Relaxed structures from a DFT study of B on Ta's site in Ta2O5 (C2/c)

They can include metastable forms and reference structures, such as a clean host or a free molecule. Learned potentials proposed many of the starting structures, and made any amorphous part.

A periodic cell (BO120Ta47, charge +3, atomic moments summing to 0.9 μB), relaxed in r2SCAN:
168
Lattice="-12.8228 0 -0.0563 -3.7247 7.3006 -10.7666 -3.7247 -7.3006 -10.7666" pbc="T T T"
O -17.763 0.031 -20.795
O -7.699 0.629 -19.81
O -10.537 -0.345 -19.545
O -13.075 0.3 -19.068
B -6.796 1.201 -18.953
O -16.073 -0.317 -18.744
O -12.057 -2.071 -18.17
O -18.728 0.449 -18.221
Ta -10.229 -1.2 -17.572
Ta -16.675 1.183 -17.623
O -14.925 1.918 -17.62
Ta -13.104 1.276 -17.514
O -8.459 -0.513 -17.429
Ta -6.72 -1.321 -17.341
O -17.668 -2.076 -16.9
O -11.262 0.372 -16.887
O -17.654 2.763 -16.928
O -13.79 -0.242 -16.426
O -7.381 -2.779 -16.281
O -7.354 2.188 -16.281
O -16.657 0.265 -16.068
O -10.226 -2.159 -15.999
O -10.231 2.754 -16.05
O -12.746 -2.742 -15.498
O -6.325 -0.365 -15.46
O -12.756 2.092 -15.547
Ta -10.869 1.26 -14.981
Ta -17.287 3.626 -14.958
Ta -10.912 -3.653 -14.911
O -15.529 -1.922 -14.857
Ta -17.332 -1.256 -14.913
Ta -13.779 -1.167 -14.857
O -15.522 2.915 -14.888
O -9.142 -4.387 -14.779
O -9.126 0.516 -14.831
Ta -13.742 3.614 -14.813
Ta -7.362 -3.735 -14.676
Ta -7.337 1.205 -14.729
O -11.898 -0.316 -14.213
O -5.492 2.091 -14.165
O -11.953 4.558 -14.185
O -5.484 -2.801 -14.136
O -14.401 0.318 -13.703
O -14.505 5.151 -13.728
O -14.44 -4.637 -13.559
O -7.983 -2.167 -13.625
O -8.008 2.702 -13.612
O -17.304 -5.148 -13.381
O -17.296 -0.268 -13.37
O -10.93 2.196 -13.379
O -17.29 4.601 -13.393
O -10.918 -2.664 -13.341
O -13.411 -1.994 -12.895
O -6.979 -4.528 -12.766
O -6.969 0.353 -12.79
O -13.433 2.828 -12.832
O -6.987 5.222 -12.793
Ta -11.461 -1.042 -12.355
Ta -11.537 -6.1 -12.258
Ta -11.577 3.687 -12.258
Ta -5.113 -3.655 -12.196
Ta -14.288 -3.444 -12.162
O -9.721 -0.42 -12.16
Ta -5.147 1.264 -12.206
O -16.191 1.962 -12.184
Ta -14.45 6.074 -12.194
Ta -5.145 6.094 -12.21
O -9.786 -5.373 -12.109
O -16.147 -3.011 -12.112
Ta -7.94 -1.209 -12.052
Ta -14.421 1.255 -12.108
Ta -8.019 3.677 -12.053
O -9.802 4.385 -12.149
Ta -7.997 -6.075 -12.006
O -12.66 -4.524 -11.515
O -6.142 -2.098 -11.471
O -12.559 0.391 -11.544
O -6.163 2.794 -11.469
O -12.615 5.278 -11.451
O -8.679 -2.683 -10.956
O -15.063 -0.288 -11.009
O -8.677 2.188 -10.928
O -15.059 4.741 -10.894
O -8.666 7.011 -10.94
O -11.579 -2.069 -10.737
O -11.588 2.738 -10.68
O -11.597 -7.047 -10.646
O -5.084 -4.633 -10.625
O -5.14 0.288 -10.637
O -5.138 5.149 -10.632
O -14.135 -2.872 -10.181
O -14.087 2.106 -10.162
O -7.637 -5.196 -10.097
O -7.649 -0.334 -10.109
O -7.641 4.527 -10.106
O -14.084 -5.958 -9.958
Ta -12.161 -3.513 -9.696
Ta -12.24 1.213 -9.569
Ta -5.754 -6.093 -9.504
O -10.458 -4.345 -9.523
Ta -5.816 -1.193 -9.517
O -10.464 0.516 -9.482
O -4.029 2.943 -9.452
Ta -5.81 3.639 -9.514
Ta -12.09 5.989 -9.533
Ta -8.667 -3.649 -9.385
O -4.049 -1.94 -9.445
Ta -15.114 -1.214 -9.416
Ta -8.681 1.21 -9.368
Ta -15.083 3.647 -9.391
O -10.381 5.313 -9.395
Ta -8.581 6.083 -9.349
O -13.193 -5.353 -9.004
O -13.252 -0.36 -8.856
O -6.847 -2.754 -8.794
O -6.837 2.1 -8.777
O -13.236 4.538 -8.829
O -9.36 -2.142 -8.275
O -2.941 0.268 -8.245
O -9.349 2.705 -8.239
O -2.946 5.121 -8.195
O -2.991 -4.736 -8.104
O -5.891 -5.107 -7.954
O -12.296 -2.748 -8.035
O -12.248 2.172 -7.995
O -5.821 -0.258 -7.935
O -5.828 4.61 -7.944
O -14.768 -2.112 -7.497
O -14.749 2.783 -7.464
O -8.368 -4.478 -7.432
O -8.337 0.361 -7.421
Ta -6.502 -3.58 -6.869
Ta -12.917 -1.201 -6.894
Ta -12.906 3.664 -6.867
O -4.721 -2.901 -6.765
O -11.151 -0.502 -6.81
Ta -6.502 1.255 -6.836
O -11.14 4.388 -6.778
Ta -9.367 -1.181 -6.703
Ta -2.948 1.235 -6.663
O -4.718 1.946 -6.747
Ta -9.362 3.68 -6.681
Ta -2.945 -3.574 -6.594
O -13.926 0.333 -6.151
O -7.523 -2.054 -6.1
O -7.523 2.797 -6.074
O -10.025 -2.698 -5.596
O -3.611 -0.268 -5.541
O -10.039 2.204 -5.535
O -12.927 -2.181 -5.337
O -6.509 0.294 -5.256
O -12.919 2.702 -5.302
O -2.607 -2.783 -4.727
O -9.025 -0.323 -4.735
O -2.6 2.071 -4.708
Ta -7.173 -1.221 -4.181
Ta -13.578 1.188 -4.189
O -5.402 -1.921 -4.061
O -11.803 0.485 -4.097
Ta -3.625 -1.206 -3.953
Ta -10.039 1.207 -3.99
O -1.773 -0.349 -3.393
O -8.198 2.099 -3.373
O -4.271 0.288 -2.837
O -7.175 -0.27 -2.572
O -9.693 0.335 -2.027
O -12.477 -0.458 -1.391
O -2.414 0.35 -0.659

A periodic cell (BO50Ta19, charge +4), relaxed in r2SCAN:
70
Lattice="6.4114 -7.3006 0.0282 -7.7548 -2.4335 5.341 -5.068 -7.3006 -5.3974" pbc="T T T"
Ta -0.72 -13.373 -4.155
Ta -3.647 -10.922 -4.077
O -5.36 -6.639 -3.695
O -1.766 -14.931 -3.368
O -1.798 -10.029 -3.445
O -4.319 -9.452 -2.913
B -4.439 -6.088 -2.843
O 2.076 -12.02 -2.719
O -0.859 -12.362 -2.597
O -7.171 -10.033 -2.566
O -0.895 -7.626 -2.566
O -3.315 -11.725 -2.111
O -3.529 -6.855 -2.073
O 3.156 -9.42 -2.019
Ta -1.354 -10.791 -1.57
Ta -7.828 -8.503 -1.562
Ta -4.216 -13.159 -1.373
O 0.38 -10.138 -1.374
Ta -1.469 -6.144 -1.42
O 0.282 -5.405 -1.422
O -6.071 -12.743 -1.346
Ta -4.334 -8.64 -1.279
O -6.094 -7.825 -1.304
Ta 2.082 -6.05 -1.261
Ta 2.15 -10.895 -1.186
O -2.468 -9.333 -0.76
O -2.57 -14.288 -0.724
O -8.925 -11.764 -0.708
O 3.975 -6.958 -0.657
O -2.442 -4.539 -0.726
O -4.985 -10.118 -0.209
O -4.968 -5.131 -0.179
O 1.439 -2.558 -0.174
O 1.441 -7.54 -0.145
O -1.457 -11.786 0.049
O -7.848 -14.326 0.083
O -7.936 -9.453 0.106
O -1.451 -7.031 0.149
O -1.427 -2.163 0.147
O -4.003 -12.626 0.616
O -3.953 -7.693 0.631
O 2.446 -5.167 0.635
O -10.291 -9.551 0.68
O -3.944 -2.768 0.651
O -10.322 -8.275 0.777
Ta -8.445 -5.905 1.087
Ta -8.38 -11.015 1.189
O -6.771 -6.815 1.215
Ta -2.101 -3.69 1.231
O -6.703 -11.752 1.343
O -0.329 -9.246 1.317
Ta -2.106 -8.565 1.254
Ta -4.969 -6.182 1.343
O -0.327 -4.387 1.296
Ta -4.928 -10.969 1.448
Ta 1.423 -8.491 1.428
O -9.45 -7.755 1.762
O -3.118 -10.123 1.944
O -3.161 -5.206 1.98
O -5.738 -4.608 2.37
O -5.636 -9.491 2.501
O 0.756 -7.063 2.615
O -2.151 -7.575 2.805
O -8.549 -5.161 2.754
O -4.659 -6.935 3.318
O -4.624 -2.103 3.321
Ta -2.802 -6.067 3.892
Ta -5.668 -3.666 3.882
Ta -2.764 -10.935 3.956
O -1.011 -10.194 3.988

A periodic cell (BO50Ta19, charge +4), relaxed in r2SCAN:
70
Lattice="6.4114 -7.3006 0.0282 -7.7548 -2.4335 5.341 -5.068 -7.3006 -5.3974" pbc="T T T"
Ta -0.978 -13.266 -4.188
Ta -3.644 -10.84 -3.917
O -1.754 -14.917 -3.405
O -1.795 -10.042 -3.376
O -5.328 -6.99 -3.406
O -4.391 -6.241 -2.975
O -4.329 -9.414 -2.826
O -0.75 -12.417 -2.574
O -7.12 -9.983 -2.578
O -0.968 -7.53 -2.571
O -3.261 -11.807 -1.997
O 3.065 -9.45 -2.011
O -3.585 -6.871 -2.047
Ta -1.446 -10.924 -1.458
Ta -7.843 -8.468 -1.498
Ta -1.404 -5.986 -1.493
O 0.371 -10.271 -1.413
O 0.328 -5.319 -1.362
O -6.084 -12.675 -1.307
O -6.06 -7.759 -1.301
Ta 2.108 -6.087 -1.32
Ta -4.319 -13.346 -1.18
Ta -4.416 -8.754 -1.075
Ta 2.112 -10.771 -0.881
O -2.536 -4.489 -0.8
O -2.374 -14.201 -0.719
O -8.893 -11.805 -0.693
O -2.497 -9.38 -0.704
O 3.939 -6.949 -0.689
O -5.117 -10.194 -0.19
O 1.447 -7.534 -0.155
O -4.981 -5.158 -0.216
O -4.713 -14.949 -0.109
O 1.454 -2.571 -0.081
O -1.549 -6.99 0.034
O -7.729 -14.413 0.093
O -7.792 -9.447 0.08
O -1.504 -2.174 0.121
O -1.419 -11.841 0.157
O -10.259 -9.781 0.546
O -4.004 -7.673 0.638
O -3.949 -12.501 0.683
B -10.338 -8.387 0.695
O 2.457 -5.159 0.702
O -4.013 -2.739 0.752
Ta -8.525 -10.94 1.184
Ta -2.124 -8.516 1.238
Ta -8.455 -6.038 1.18
O -0.345 -9.186 1.32
O -6.72 -6.797 1.35
O -0.295 -4.394 1.347
Ta -2.024 -3.676 1.294
O -6.795 -11.687 1.386
Ta -4.961 -6.068 1.423
Ta -5.001 -11.06 1.517
Ta 1.363 -8.348 1.517
O -9.604 -7.704 1.737
O -3.163 -10.07 1.99
O -3.123 -5.185 1.986
O -5.683 -9.451 2.456
O 0.73 -6.91 2.539
O -5.635 -4.546 2.507
O -2.122 -7.517 2.779
O -8.571 -5.164 2.802
O -4.609 -2.022 3.317
O -4.625 -6.94 3.353
Ta -2.75 -10.921 3.919
Ta -2.787 -6.069 3.941
O -1.024 -10.187 4.055
Ta -5.64 -3.565 4.067

A periodic cell (BO50Ta19, charge +4), relaxed in r2SCAN:
70
Lattice="6.4114 -7.3006 0.0282 -7.7548 -2.4335 5.341 -5.068 -7.3006 -5.3974" pbc="T T T"
O 1.102 -13.807 -4.101
Ta -0.996 -13.303 -4.128
Ta -3.618 -10.799 -3.951
B -2.552 -6.662 -3.461
O -1.81 -14.91 -3.344
O -1.771 -10.073 -3.34
O -4.324 -9.371 -2.869
O -0.795 -12.43 -2.528
O -7.18 -9.973 -2.526
O -0.722 -7.542 -2.522
O -3.176 -6.93 -2.187
O -3.293 -11.748 -2.016
O 3.077 -9.455 -2.016
Ta -1.4 -10.898 -1.383
O 0.402 -10.278 -1.354
Ta -7.856 -8.493 -1.416
O -6.074 -7.749 -1.379
Ta -4.254 -13.153 -1.261
O -6.099 -12.654 -1.336
Ta -4.315 -8.443 -1.258
Ta 2.126 -6.08 -1.295
Ta -1.362 -6.021 -1.309
O 0.369 -5.298 -1.31
Ta 2.176 -10.757 -0.889
O -8.899 -11.774 -0.692
O -2.429 -9.359 -0.693
O 3.935 -6.958 -0.672
O -2.477 -4.502 -0.665
O -2.648 -14.317 -0.645
O -5.745 -15.01 -0.341
O -4.915 -10.007 -0.199
O -4.965 -5.161 -0.238
O 1.433 -2.64 -0.151
O 1.43 -7.521 -0.088
O -7.944 -14.274 0.117
O -1.552 -11.951 0.14
O -7.795 -9.468 0.135
O -1.431 -7.016 0.205
O -1.503 -2.174 0.159
O -3.962 -7.607 0.636
O -4.073 -12.641 0.695
O 2.426 -5.172 0.725
O -10.283 -9.96 0.822
O -4.014 -2.73 0.765
O -5.701 -15.373 0.871
Ta -8.576 -6.164 1.228
O -6.703 -11.743 1.322
Ta -8.429 -10.992 1.26
Ta -2.135 -8.551 1.273
O -6.785 -6.799 1.291
Ta -2.008 -3.668 1.338
Ta -4.967 -10.949 1.403
O -0.359 -9.242 1.37
Ta -5.011 -6.078 1.384
O -0.279 -4.378 1.415
Ta 1.341 -8.382 1.544
O -3.145 -10.114 2.007
O -9.624 -7.825 1.972
O -3.151 -5.168 1.996
O -5.68 -9.477 2.49
O -5.656 -4.546 2.505
O 0.667 -6.993 2.656
O -2.167 -7.55 2.823
O -8.608 -5.196 2.799
O -4.659 -6.934 3.325
O -4.636 -2.038 3.386
Ta -2.764 -10.945 3.94
Ta -2.825 -6.026 3.885
O -1.019 -10.229 4.089
Ta -5.612 -3.605 4.069

A periodic cell (BO50Ta19, charge -1, atomic moments summing to 0.8 μB), relaxed in r2SCAN:
70
Lattice="6.4114 -7.3006 0.0282 -7.7548 -2.4335 5.341 -5.068 -7.3006 -5.3974" pbc="T T T"
Ta -0.78 -13.445 -4.167
Ta -3.641 -10.989 -3.985
O -5.486 -7.012 -3.988
O -1.853 -14.967 -3.405
O -1.782 -10.142 -3.405
O 2.236 -11.903 -2.929
O -4.287 -9.515 -2.847
O -0.745 -12.506 -2.595
O -7.183 -10.008 -2.635
O -0.786 -7.562 -2.604
O -3.256 -11.895 -2.024
O 3.125 -9.43 -2.006
O -3.274 -6.995 -1.862
Ta -1.47 -10.935 -1.506
Ta -7.862 -8.513 -1.506
Ta -1.557 -6.154 -1.471
O -6.064 -12.696 -1.384
O 0.341 -10.297 -1.43
O -6.096 -7.783 -1.424
O 0.278 -5.385 -1.432
Ta 2.117 -10.972 -1.264
Ta -4.322 -8.479 -1.315
Ta 2.024 -6.044 -1.259
Ta -4.302 -13.429 -1.223
O -8.837 -11.895 -0.791
O -2.416 -14.257 -0.708
O -2.446 -9.425 -0.722
O 3.952 -6.986 -0.656
O -2.462 -4.525 -0.72
O -4.974 -9.986 -0.169
O -4.961 -5.174 -0.204
O 1.401 -2.774 -0.18
O 1.412 -7.571 -0.133
O -4.897 -14.743 0.118
O -7.839 -14.389 0.095
O -1.379 -11.892 0.098
O -7.812 -9.475 0.062
O -1.421 -7.037 0.131
O -1.45 -2.183 0.106
O -10.264 -10.262 0.515
O -3.983 -2.809 0.6
O -3.897 -12.45 0.665
O -3.953 -7.675 0.687
O 2.403 -5.239 0.653
O -6.752 -11.699 1.243
Ta -8.591 -10.949 1.15
Ta -2.146 -8.554 1.233
Ta -8.435 -6.041 1.166
Ta -2.1 -3.7 1.212
O -0.358 -9.274 1.3
O -6.725 -6.846 1.298
O -0.346 -4.415 1.333
B -4.606 -14.682 1.444
Ta -5.03 -10.964 1.383
Ta 1.412 -8.566 1.421
Ta -4.959 -6.077 1.43
O -9.676 -7.523 1.872
O -3.132 -10.087 1.993
O -3.103 -5.247 1.953
O -5.653 -9.506 2.541
O -5.608 -4.633 2.53
O 0.717 -7.137 2.63
O -2.096 -7.603 2.804
O -8.481 -5.127 2.765
O -4.62 -6.999 3.339
O -4.62 -2.126 3.321
Ta -2.802 -10.948 3.899
Ta -2.767 -6.104 3.929
O -1.04 -10.216 4.039
Ta -5.673 -3.604 4.159

A periodic cell (BO50Ta19, charge -1, atomic moments summing to 0.8 μB), relaxed in r2SCAN:
70
Lattice="6.4114 -7.3006 0.0282 -7.7548 -2.4335 5.341 -5.068 -7.3006 -5.3974" pbc="T T T"
Ta -0.676 -13.419 -4.113
Ta -3.594 -10.98 -3.984
O -5.28 -6.655 -3.746
O -1.735 -14.942 -3.398
O -1.787 -10.088 -3.419
O -4.3 -9.479 -2.856
B -4.335 -6.085 -2.932
O 2.097 -12.017 -2.729
O -0.777 -12.416 -2.576
O -7.176 -10.01 -2.593
O -0.847 -7.583 -2.53
O -3.501 -6.845 -2.089
O -3.244 -11.792 -2.039
O 3.131 -9.408 -2.027
Ta -1.451 -10.928 -1.458
Ta -7.845 -8.535 -1.487
Ta -1.418 -6.009 -1.528
O 0.345 -10.202 -1.383
O -6.092 -7.791 -1.36
Ta -4.288 -13.371 -1.301
O -6.056 -12.697 -1.349
Ta -4.336 -8.564 -1.261
O 0.36 -5.378 -1.291
Ta 2.102 -10.885 -1.199
Ta 2.143 -6.081 -1.23
O -8.814 -11.861 -0.771
O -2.498 -14.278 -0.698
O -2.48 -9.363 -0.746
O 3.998 -6.944 -0.654
O -2.447 -4.495 -0.688
O -4.809 -14.925 -0.277
O -5.017 -10.026 -0.192
O 1.491 -7.603 -0.173
O -4.971 -5.106 -0.152
O 1.431 -2.739 -0.173
O -7.789 -14.371 0.093
O -1.416 -11.874 0.096
O -7.806 -9.451 0.103
O -1.52 -7.013 0.067
O -1.443 -2.147 0.108
O -10.257 -10.216 0.529
O -3.941 -12.479 0.65
O -3.983 -7.646 0.649
O -3.953 -2.779 0.646
O 2.503 -5.215 0.691
Ta -8.605 -10.925 1.19
Ta -2.132 -8.488 1.208
Ta -8.552 -6.108 1.214
Ta -2.088 -3.689 1.216
O -6.755 -11.672 1.287
O -0.337 -9.208 1.297
O -6.745 -6.776 1.293
O -0.321 -4.375 1.347
Ta -5.016 -10.989 1.406
Ta 1.424 -8.506 1.447
Ta -4.996 -6.056 1.438
O -3.142 -10.044 1.97
O -3.084 -5.218 1.969
O -9.385 -7.553 2.063
O 0.809 -6.956 2.445
O -5.635 -9.466 2.527
O -5.589 -4.6 2.561
O -2.076 -7.565 2.791
O -8.474 -5.06 2.751
O -4.592 -6.975 3.345
O -4.622 -2.069 3.306
Ta -2.757 -10.923 3.89
Ta -2.784 -6.081 3.93
O -1.017 -10.179 4.041
Ta -5.658 -3.569 4.178

A periodic cell (BO50Ta19, charge +3, atomic moments summing to 0.8 μB), relaxed in r2SCAN:
70
Lattice="6.4114 -7.3006 0.0282 -7.7548 -2.4335 5.341 -5.068 -7.3006 -5.3974" pbc="T T T"
Ta -0.474 -13.549 -4.126
Ta -3.526 -10.913 -4.085
O -5.202 -7.033 -3.947
B -3.892 -7.7 -3.546
O -1.779 -10.085 -3.415
O -1.77 -14.905 -3.344
O -4.231 -9.085 -3.043
O -0.714 -12.438 -2.613
O -0.833 -7.584 -2.57
O -7.184 -9.967 -2.527
O -3.396 -7.049 -2.226
O -3.3 -11.638 -2.067
O 3.103 -9.469 -2.047
Ta -1.31 -10.89 -1.56
Ta -7.875 -8.429 -1.468
Ta -1.581 -6.139 -1.516
O 0.455 -10.228 -1.446
O 0.221 -5.418 -1.401
Ta -4.202 -13.054 -1.266
O -6.071 -12.716 -1.273
O -6.098 -7.811 -1.287
Ta 2.023 -6.009 -1.205
Ta -4.338 -8.58 -1.11
Ta 2.194 -10.762 -0.849
O -2.553 -14.178 -0.704
O -8.905 -11.823 -0.717
O -2.449 -9.401 -0.72
O -2.534 -4.52 -0.701
O 3.967 -6.972 -0.603
O 1.359 -2.735 -0.274
O -5.011 -10.121 -0.227
O -4.994 -5.116 -0.194
O 1.432 -7.521 -0.089
O -7.773 -14.425 0.111
O -1.412 -11.83 0.054
O -7.996 -9.389 0.128
O -1.536 -7.019 0.091
O -1.506 -2.218 0.109
O -4.963 -14.9 0.255
O -3.99 -7.634 0.603
O 2.435 -5.151 0.641
O -3.966 -12.476 0.655
O -10.599 -10.208 0.758
O -4.003 -2.706 0.786
Ta -8.548 -10.912 1.158
Ta -2.102 -8.552 1.241
Ta -8.437 -5.956 1.162
O -6.792 -11.666 1.305
O -6.733 -6.779 1.308
Ta -1.996 -3.678 1.345
O -0.324 -9.198 1.351
Ta -4.973 -6.029 1.447
O -4.789 -14.8 1.463
Ta -5.045 -10.943 1.496
O -0.253 -4.324 1.484
Ta 1.374 -8.328 1.574
O -9.579 -7.479 1.947
O -3.169 -10.055 1.999
O -3.103 -5.189 1.997
O -5.635 -4.534 2.505
O -5.665 -9.463 2.555
O 0.705 -6.939 2.67
O -2.134 -7.54 2.788
O -8.482 -5.053 2.755
O -4.643 -6.946 3.337
O -4.667 -2.023 3.39
Ta -2.777 -10.913 3.929
O -1.037 -10.169 4.035
Ta -2.795 -6.103 3.961
Ta -5.679 -3.569 4.108

A periodic cell (BO50Ta19, charge +3, atomic moments summing to 0.9 μB), relaxed in r2SCAN:
70
Lattice="6.4114 -7.3006 0.0282 -7.7548 -2.4335 5.341 -5.068 -7.3006 -5.3974" pbc="T T T"
Ta -0.563 -13.487 -4.126
Ta -3.601 -10.943 -4.053
O -5.219 -6.948 -3.969
B -3.876 -7.282 -3.655
O -1.797 -14.899 -3.35
O -1.822 -10.062 -3.415
O -4.361 -9.475 -2.881
O -0.714 -12.409 -2.61
O -0.892 -7.522 -2.598
O -7.211 -9.986 -2.525
O -3.472 -7.049 -2.276
O -3.256 -11.733 -2.057
O 3.072 -9.465 -2.033
Ta -1.357 -10.845 -1.571
O 0.422 -10.212 -1.461
Ta -7.904 -8.422 -1.477
Ta -1.53 -6.089 -1.479
O 0.236 -5.385 -1.361
O -6.106 -12.667 -1.3
O -6.131 -7.809 -1.32
Ta -4.246 -13.086 -1.247
Ta -4.377 -8.614 -1.24
Ta 2.056 -6.013 -1.176
Ta 2.151 -10.761 -0.859
O -2.52 -14.151 -0.703
O -8.947 -11.798 -0.715
O -2.478 -9.381 -0.736
O -2.564 -4.516 -0.744
O 3.937 -6.973 -0.621
O -5.046 -10.071 -0.169
O -5.015 -5.127 -0.21
O 1.365 -2.739 -0.237
O 1.396 -7.516 -0.077
O -7.807 -14.397 0.093
O -1.388 -11.758 0.081
O -8.045 -9.382 0.122
O -1.556 -7.013 0.076
O -1.531 -2.218 0.127
O -4.939 -14.735 0.181
O -4.005 -7.644 0.623
O -3.962 -12.433 0.653
O 2.477 -5.187 0.686
O -10.68 -10.155 0.768
O -4.038 -2.714 0.781
Ta -8.432 -5.886 1.112
Ta -8.583 -10.908 1.154
Ta -2.174 -8.548 1.241
O -6.838 -11.645 1.318
O -0.377 -9.183 1.337
O -6.768 -6.786 1.292
Ta -2.028 -3.681 1.347
O -11.114 -7.554 1.385
Ta -4.983 -6.095 1.4
O -0.309 -4.421 1.407
Ta -5.078 -10.919 1.496
Ta 1.326 -8.348 1.571
O -9.654 -7.459 1.862
O -3.193 -10.059 2.01
O -3.153 -5.184 1.984
O -5.68 -4.562 2.485
O -5.687 -9.455 2.582
O 0.668 -6.971 2.696
O -2.158 -7.52 2.779
O -8.537 -5.098 2.769
O -4.664 -6.935 3.342
O -4.696 -2.037 3.385
Ta -2.809 -10.935 3.932
Ta -2.821 -6.076 3.942
O -1.073 -10.197 4.016
Ta -5.712 -3.61 4.055

A periodic cell (BO50Ta19, charge +4), relaxed in HSE06:
70
Lattice="6.4114 -7.3006 0.0282 -7.7548 -2.4335 5.341 -5.068 -7.3006 -5.3974" pbc="T T T"
O -3.022 -7.487 -4.507
Ta -0.548 -13.476 -4.138
Ta -3.533 -10.877 -4.08
O -5.299 -6.909 -3.829
O -1.807 -10.012 -3.415
B -4.071 -7.562 -3.382
O -1.785 -14.882 -3.326
O -4.256 -8.988 -3.032
O -0.818 -12.384 -2.631
O -0.898 -7.572 -2.614
O -7.206 -9.947 -2.546
O -3.338 -11.581 -2.078
O -3.488 -7.002 -2.12
O 3.117 -9.47 -2.037
Ta -1.316 -10.857 -1.558
Ta -7.898 -8.428 -1.467
Ta -1.584 -6.155 -1.497
O 0.453 -10.25 -1.447
O 0.208 -5.437 -1.413
Ta -4.202 -13.017 -1.279
O -6.077 -12.754 -1.28
O -6.122 -7.873 -1.226
Ta 2.005 -6.002 -1.225
Ta -4.355 -8.62 -1.082
Ta 2.202 -10.778 -0.864
O -2.581 -14.168 -0.706
O -8.936 -11.786 -0.7
O -2.464 -9.387 -0.695
O -2.521 -4.518 -0.697
O 3.977 -6.962 -0.597
O -5.004 -10.159 -0.201
O -4.971 -5.133 -0.21
O 1.402 -2.601 -0.208
O 1.449 -7.491 -0.086
O -1.439 -11.808 0.038
O -7.82 -14.381 0.095
O -8.066 -9.413 0.114
O -1.542 -7.031 0.096
O -1.493 -2.201 0.117
O -10.767 -8.554 0.34
O -3.977 -12.501 0.641
O -3.997 -7.66 0.619
O 2.395 -5.094 0.608
O -4.001 -2.693 0.746
Ta -8.436 -5.922 1.143
Ta -8.422 -10.964 1.156
Ta -2.072 -8.556 1.239
O -6.736 -11.675 1.337
O -10.865 -7.69 1.32
O -6.739 -6.752 1.286
Ta -2.014 -3.655 1.337
O -0.308 -9.171 1.352
Ta -4.959 -6.091 1.384
Ta -4.966 -10.93 1.535
O -0.259 -4.256 1.475
Ta 1.389 -8.288 1.57
O -9.588 -7.494 1.933
O -3.158 -10.058 2.001
O -3.13 -5.168 2.001
O -5.683 -4.542 2.401
O -5.662 -9.462 2.551
O 0.722 -6.924 2.678
O -8.515 -5.062 2.743
O -2.16 -7.54 2.778
O -4.668 -6.928 3.318
O -4.661 -2.052 3.339
Ta -2.801 -6.109 3.922
Ta -5.659 -3.637 3.94
Ta -2.761 -10.909 3.956
O -1.019 -10.206 4.003

A periodic cell (BO50Ta19, charge +3, net moment 1 μB), relaxed in HSE06:
70
Lattice="6.4114 -7.3006 0.0282 -7.7548 -2.4335 5.341 -5.068 -7.3006 -5.3974" pbc="T T T"
Ta -0.733 -13.388 -4.151
Ta -3.629 -10.914 -4.067
O -5.384 -6.632 -3.674
O -1.773 -14.927 -3.377
O -1.783 -10.024 -3.436
O -4.301 -9.46 -2.891
B -4.462 -6.087 -2.822
O 2.058 -12.034 -2.689
O -0.874 -12.355 -2.619
O -7.192 -10.008 -2.61
O -0.894 -7.609 -2.593
O -3.317 -11.732 -2.118
O -3.573 -6.856 -2.053
O 3.151 -9.432 -2.031
Ta -1.355 -10.802 -1.567
Ta -7.847 -8.514 -1.535
Ta -1.467 -6.125 -1.465
Ta -4.185 -13.173 -1.376
O 0.378 -10.171 -1.367
O 0.292 -5.429 -1.421
O -6.053 -12.793 -1.334
Ta -4.343 -8.63 -1.277
O -6.105 -7.86 -1.318
Ta 2.097 -6.058 -1.266
Ta 2.157 -10.903 -1.179
O -2.472 -9.354 -0.759
O -2.542 -14.25 -0.742
O -8.9 -11.781 -0.711
O 3.986 -6.975 -0.659
O -2.441 -4.537 -0.733
O -4.977 -10.106 -0.193
O -4.952 -5.122 -0.151
O 1.459 -7.533 -0.128
O 1.465 -2.547 -0.147
O -1.468 -11.814 0.032
O -7.852 -14.356 0.058
O -7.908 -9.478 0.072
O -1.483 -7.041 0.079
O -1.434 -2.183 0.102
O -4.005 -12.612 0.599
O -3.962 -7.691 0.629
O 2.444 -5.162 0.628
O -3.947 -2.766 0.641
O -10.339 -9.628 0.718
O -10.388 -8.353 0.816
Ta -8.443 -5.954 1.056
Ta -8.374 -10.993 1.171
Ta -2.111 -8.552 1.23
O -6.748 -6.79 1.225
Ta -2.097 -3.687 1.225
O -0.331 -9.204 1.302
Ta -4.95 -6.171 1.349
O -0.318 -4.348 1.296
O -6.699 -11.721 1.351
Ta -4.914 -10.971 1.439
Ta 1.432 -8.484 1.43
O -9.504 -7.786 1.734
O -3.12 -10.11 1.938
O -3.139 -5.206 1.982
O -5.701 -4.61 2.406
O -5.619 -9.502 2.521
O 0.77 -7.067 2.618
O -8.576 -5.17 2.703
O -2.153 -7.567 2.77
O -4.65 -6.947 3.319
O -4.632 -2.101 3.318
Ta -2.761 -10.953 3.925
Ta -2.787 -6.08 3.895
Ta -5.648 -3.663 3.9
O -1.007 -10.24 3.966
